Relaxed crystal structures

PbBr2 (Pnma), relaxed in HSE06+D3:
{"group": "Pnma", "cell": {"a": 7.915, "b": 4.699, "c": 9.502}, "sites": [["Pb", "4c", 0.2349, 0.25, 0.0913], ["Br", "4c", 0.0166, 0.25, 0.8387], ["Br", "4c", 0.1419, 0.25, 0.4203]]}

KLiTe (Pnma), relaxed in HSE06+D3:
{"group": "Pnma", "cell": {"a": 8.216, "b": 4.819, "c": 7.966}, "sites": [["Te", "4c", 0.2989, 0.25, 0.1023], ["K", "4c", -0.0087, 0.25, 0.8171], ["Li", "4c", 0.1431, 0.25, 0.4248]]}

RbNaTe (Pnma), relaxed in HSE06+D3:
{"group": "Pnma", "cell": {"a": 8.639, "b": 5.185, "c": 8.872}, "sites": [["Te", "4c", 0.2882, 0.25, 0.1005], ["Rb", "4c", 0.0002, 0.25, 0.8105], ["Na", "4c", 0.1486, 0.25, 0.4227]]}

CdBr2 (Cmcm), relaxed in HSE06+D3:
{"group": "Cmcm", "cell": {"a": 4.144, "b": 15.745, "c": 5.752}, "sites": [["Cd", "4c", 0, 0.0933, 0.25], ["Br", "4c", 0, 0.6924, 0.25], ["Br", "4c", 0, 0.9284, 0.25]]}

RbNaTe (P63/mmc), relaxed in HSE06+D3:
{"group": "P6_3/mmc", "cell": {"a": 5.312, "c": 7.959}, "sites": [["Rb", "2a", 0, 0, 0], ["Na", "2d", "1/3", "2/3", 0.75], ["Te", "2c", "1/3", "2/3", 0.25]]}
